Relaxed structures: P21/m Nb2Se3(10-1) on I23 Bi12GeO20(110)

4 cells of Nb2Se3(10-1) on 2 of Bi12GeO20(110), with [101] along [001]; the film is strained by +3.5% and +1.5% in the plane and −1.5% along its normal. The learned potential PET-MAD placed the film on the substrate, for up to three pairs of terminations. DFT then relaxed up to 6 Å on each side of the interface, with the rest of the substrate held and the rest of the film rigid, and the same atoms of each slab alone.

The interface (72 Bi, 6 Ge, 32 Nb, 120 O and 48 Se atoms), relaxed in r2SCAN+rVV10:
278
Lattice="5.8386 8.257 0 -11.6771 8.257 0 0 0 46.08" pbc="T T F"
Bi -4.772 3.894 6.786
Bi -7.691 12.151 6.786
O -4.179 6.088 7.089
O -7.098 14.345 7.089
O -6.547 4.739 7.39
O 2.211 4.739 7.39
O -1.004 3.807 7.482
O -3.924 12.064 7.482
O -6.65 8.01 7.623
O 2.108 8.01 7.623
Bi -2.138 5.677 7.925
Bi -5.057 13.934 7.925
Bi -8.716 8.464 7.981
Bi 0.042 8.464 7.981
O -8.189 10.465 8.136
O 0.569 10.465 8.136
O -3.513 4.147 8.57
Bi -5.798 6.446 8.612
Bi 2.959 6.446 8.612
O -6.432 12.404 8.57
Bi 0.623 3.513 8.727
O -10.964 9.146 8.744
O -2.206 9.146 8.744
Bi -2.296 11.77 8.727
Bi -2.677 2.1 9.088
Bi -5.596 10.357 9.088
O 0.503 5.673 9.255
O -2.417 13.93 9.255
O -2.38 6.574 10.011
O -5.299 14.831 10.011
Ge -11.633 8.309 10.112
O -8.313 8.289 10.083
O -4.635 8.327 10.147
Ge -2.875 8.309 10.112
O 0.444 8.289 10.083
O 4.123 8.327 10.147
O -1.134 3.202 10.18
O -4.053 11.459 10.18
O -6.586 10.636 10.957
O 2.172 10.636 10.957
Bi -8.677 6.318 11.178
Bi 0.081 6.318 11.178
Bi -8.703 10.12 11.263
Bi 0.055 10.12 11.263
Bi -3.873 4.929 11.498
Bi -6.792 13.186 11.498
O -11.044 9.001 11.622
O -2.286 9.001 11.622
O -6.584 6.314 11.784
O 2.174 6.314 11.784
O 0.747 4.045 12.01
O -2.173 12.302 12.01
Bi -0.931 2.827 12.307
Bi -3.85 11.084 12.307
Bi -5.719 8.068 12.523
Bi 3.039 8.068 12.523
O -2.151 4.652 12.665
O -5.07 12.909 12.665
O -8.164 8.835 12.838
O 0.594 8.834 12.838
O -5.07 3.736 12.891
O -4.062 6.641 12.93
O 4.696 6.641 12.93
O -7.99 11.992 12.891
Bi 1.988 4.601 13.744
Bi -2.164 7.536 13.667
Bi -0.931 12.858 13.744
Bi -5.083 15.793 13.667
O -0.627 0.593 14.52
O 1.776 2.512 14.481
O -3.546 8.85 14.52
O -1.143 10.769 14.481
O -6.465 7.633 14.572
O 2.293 7.633 14.572
O -0.735 3.651 14.746
O -3.655 11.908 14.746
Bi -8.002 9.683 14.888
Bi 0.756 9.683 14.888
Bi -2.863 4.193 15.103
Bi -5.782 12.45 15.103
O -2.325 6.185 15.427
O -5.245 14.442 15.427
O -9.384 8.287 15.6
O -0.627 8.287 15.6
O -5.248 4.964 15.834
O 3.51 4.964 15.834
Bi 0.119 2.151 15.921
Bi -2.8 10.408 15.921
Bi -5.083 7.552 16.137
Bi 3.675 7.552 16.137
Bi -8.639 6.295 16.248
Bi 0.119 6.295 16.248
O -5.245 9.751 16.427
O 3.513 9.751 16.427
Ge -5.839 4.128 17.281
O -2.41 4.128 17.281
O 1.147 4.128 17.281
Ge 2.919 4.129 17.281
O -6.981 7.361 17.281
O 1.776 7.361 17.281
O -8.167 10.715 17.281
O 0.591 10.715 17.281
O -5.329 12.385 17.281
O -1.772 12.385 17.281
O -0.735 6.563 18.135
O -3.655 14.82 18.135
Bi -2.863 2.211 18.314
Bi -5.782 10.468 18.314
Bi -2.863 5.982 18.425
Bi -5.782 14.239 18.425
Bi -9.689 9.086 18.64
Bi -0.931 9.086 18.64
O -5.248 4.964 18.728
O 3.51 4.964 18.728
O -0.735 2.172 18.962
O -3.655 10.429 18.962
O -5.07 8.126 19.135
O 3.687 8.126 19.135
Bi -6.77 6.955 19.458
Bi 1.988 6.955 19.458
Bi 0.119 3.94 19.673
Bi -2.8 12.197 19.673
O -7.99 8.781 19.816
O 0.768 8.781 19.816
O -2.325 4.706 19.989
O -10.909 7.864 20.042
O -2.151 7.864 20.042
O -5.245 12.963 19.989
O 1.776 2.512 20.081
O -1.143 10.769 20.081
Bi -8.002 11.665 20.818
Bi 0.756 11.665 20.818
Bi -3.85 8.729 20.895
Bi 4.907 8.729 20.895
O -4.062 6.641 21.632
O 4.696 6.641 21.632
O -0.627 3.505 21.723
O -6.465 4.722 21.67
O 2.293 4.722 21.67
O -3.546 11.762 21.723
O -6.574 7.78 21.896
O 2.184 7.78 21.896
Bi -2.164 5.554 22.039
Bi -5.083 13.811 22.039
Bi -8.701 8.321 22.254
Bi 0.056 8.321 22.254
O -8.079 10.302 22.576
O 0.626 10.308 22.562
O -3.5 4.122 22.756
O -6.492 12.446 22.785
O 0.555 0.87 22.867
O -2.397 9.184 23.002
Bi -5.742 6.266 23.072
Bi 3.081 6.274 23.084
Bi -2.756 2.084 23.314
Bi 0.787 3.441 23.284
Bi -2.148 11.768 23.278
Bi -5.758 10.486 23.366
O 0.45 5.591 23.595
O -2.373 13.943 23.559
O -5.155 14.923 24.302
O -1.103 3.069 24.42
O -4.711 8.223 24.445
O 0.441 8.231 24.391
Ge -11.618 8.31 24.36
O -8.416 8.32 24.396
O 4.117 8.252 24.423
O -2.249 6.78 24.505
Ge -2.945 8.39 24.457
O -4.06 11.572 24.491
O -6.431 10.25 25.323
O 2.275 10.314 25.25
Bi -8.828 6.493 25.442
Bi -0.083 6.421 25.451
Bi -3.496 4.963 25.689
Bi 0.144 10.125 25.689
O -6.634 6.44 25.777
O -10.988 9.177 25.752
Bi -8.568 10.016 25.79
O -2.555 9.336 25.907
O 0.974 3.937 26.107
O 2.186 6.489 26.066
O -2.009 12.27 26.328
Bi -0.725 2.801 26.527
Bi -5.685 8.211 26.525
Bi -3.672 11.094 26.514
Bi 2.866 8.413 26.698
O -4.941 3.659 26.797
O -1.76 4.669 26.761
O -7.752 12.445 26.924
O -7.875 8.496 27.003
O -4.349 6.328 27.053
Bi -6.394 14.052 27.088
O 0.838 8.824 27.195
Bi -6.24 5.098 27.566
Bi 2.13 4.976 27.652
O 3.712 6.723 28.331
O -5.16 13.109 28.432
Se 0.641 2.839 29.701
Se -5.211 7.039 29.849
Se 3.162 9.539 29.858
Se -5.506 15.811 29.865
Se -2.225 5.028 30.047
Se 0.244 11.588 30.036
Se -2.599 13.663 29.989
Se -8.043 9.128 30.107
Se 1.012 6.45 30.293
Se -1.927 8.558 30.253
Se -4.815 10.531 30.292
Se -7.766 12.533 30.31
Nb 3.625 6.85 30.513
Nb -5.249 13.092 30.473
Nb 0.606 8.985 30.657
Nb -2.317 11.083 30.743
Nb -0.439 1.351 31.437
Nb -3.282 3.278 31.466
Nb -9.309 7.497 31.474
Nb -0.16 4.363 31.621
Nb -6.253 5.51 31.585
Nb -3.487 6.759 31.69
Nb -9.367 10.857 31.657
Nb -5.981 8.523 31.75
Nb 1.499 7.174 32.723
Nb -1.406 9.227 32.748
Nb -7.29 13.378 32.696
Nb -4.305 11.262 32.754
Se 4.034 7.663 32.941
Se -4.753 13.807 32.945
Se 1.122 9.699 33.032
Se -1.788 11.784 33.096
Se -1.488 2.888 33.225
Se -4.363 4.926 33.205
Se -7.407 7.051 33.244
Se -10.317 9.085 33.221
Se 1.819 4.531 33.419
Se -1.095 6.565 33.353
Se -6.954 10.701 33.357
Se -3.992 8.653 33.477
Se 1.578 7.261 35.699
Se -1.341 9.326 35.699
Se -4.261 11.39 35.699
Se -7.18 13.454 35.699
Se 4.889 8.858 35.851
Se 1.97 10.923 35.851
Se -0.949 12.987 35.851
Se -3.869 15.051 35.851
Se -0.674 4.082 36.006
Se -3.593 6.147 36.006
Se -6.512 8.211 36.006
Se -9.431 10.275 36.006
Nb 1.865 4.575 36.3
Nb -1.054 6.639 36.3
Nb -3.973 8.703 36.3
Nb -6.893 10.768 36.3
Nb 3.771 7.274 37.467
Nb 0.851 9.338 37.467
Nb -2.068 11.403 37.467
Nb -4.987 13.467 37.467
Nb -2.106 2.066 37.603
Nb -5.026 4.13 37.603
Nb -7.945 6.194 37.603
Nb -10.864 8.259 37.603
Nb -0.193 4.772 38.337
Nb -3.112 6.837 38.337
Nb -6.031 8.901 38.337
Nb -8.95 10.965 38.337
Se 2.314 5.221 38.804
Se -0.605 7.285 38.804
Se -3.525 9.349 38.804
Se -6.444 11.414 38.804
Se 0.186 2.204 39.11
Se -2.734 4.268 39.11
Se -5.653 6.333 39.11
Se -8.572 8.397 39.11
Se 2.622 8.745 39.249
Se -0.297 10.809 39.249
Se -3.217 12.873 39.249
Se -6.136 14.938 39.249

The strained slab of P21/m Nb2Se3(10-1) alone (32 Nb and 48 Se atoms), relaxed in r2SCAN+rVV10:
80
Lattice="5.8386 8.257 0 -11.6771 8.257 0 0 0 23.04" pbc="T T F"
Se -2.23 4.941 6.761
Se -8.069 9.07 6.76
Se 3.195 9.514 6.919
Se -2.644 13.642 6.917
Se 0.267 11.605 6.967
Se -5.571 15.732 6.967
Se 0.755 2.969 7.075
Se -5.083 7.097 7.074
Se 1.042 6.51 7.307
Se -1.835 8.562 7.308
Se -4.796 10.637 7.307
Se -7.674 12.69 7.308
Nb 3.569 6.96 7.748
Nb -2.269 11.088 7.747
Nb 0.669 9.034 7.753
Nb -5.17 13.161 7.753
Nb -0.522 1.365 8.495
Nb -3.244 3.399 8.49
Nb -6.366 5.498 8.494
Nb -9.082 7.526 8.488
Nb -0.54 4.665 8.665
Nb -2.981 6.474 8.674
Nb -6.378 8.791 8.664
Nb -8.821 10.603 8.673
Nb 1.55 7.189 9.794
Nb -1.359 9.246 9.798
Nb -4.29 11.317 9.794
Nb -7.197 13.374 9.798
Se 4.075 7.662 10.109
Se 1.179 9.743 10.11
Se -1.765 11.792 10.108
Se -4.66 13.871 10.11
Se -4.404 4.993 10.156
Se -10.241 9.121 10.157
Se -1.476 2.925 10.274
Se -7.316 7.055 10.275
Se 1.867 4.515 10.385
Se -3.971 8.643 10.385
Se -1.044 6.593 10.464
Se -6.883 10.721 10.463
Se 1.623 7.273 12.736
Se -1.297 9.338 12.736
Se -4.216 11.402 12.736
Se -7.135 13.466 12.736
Se 4.934 8.87 12.887
Se 2.015 10.934 12.887
Se -0.905 12.999 12.887
Se -3.824 15.063 12.887
Se -0.629 4.094 13.043
Se -3.548 6.158 13.043
Se -6.467 8.223 13.043
Se -9.387 10.287 13.043
Nb 1.91 4.587 13.337
Nb -1.009 6.651 13.337
Nb -3.928 8.715 13.337
Nb -6.848 10.779 13.337
Nb 3.816 7.286 14.504
Nb 0.896 9.35 14.504
Nb -2.023 11.415 14.504
Nb -4.942 13.479 14.504
Nb -2.062 2.078 14.64
Nb -4.981 4.142 14.64
Nb -7.9 6.206 14.64
Nb -10.819 8.271 14.64
Nb -0.148 4.784 15.374
Nb -3.067 6.848 15.374
Nb -5.986 8.913 15.374
Nb -8.906 10.977 15.374
Se 2.359 5.233 15.841
Se -0.56 7.297 15.841
Se -3.48 9.361 15.841
Se -6.399 11.426 15.841
Se 0.231 2.216 16.147
Se -2.689 4.28 16.147
Se -5.608 6.345 16.147
Se -8.527 8.409 16.147
Se 2.667 8.757 16.286
Se -0.252 10.821 16.286
Se -3.172 12.885 16.286
Se -6.091 14.95 16.286
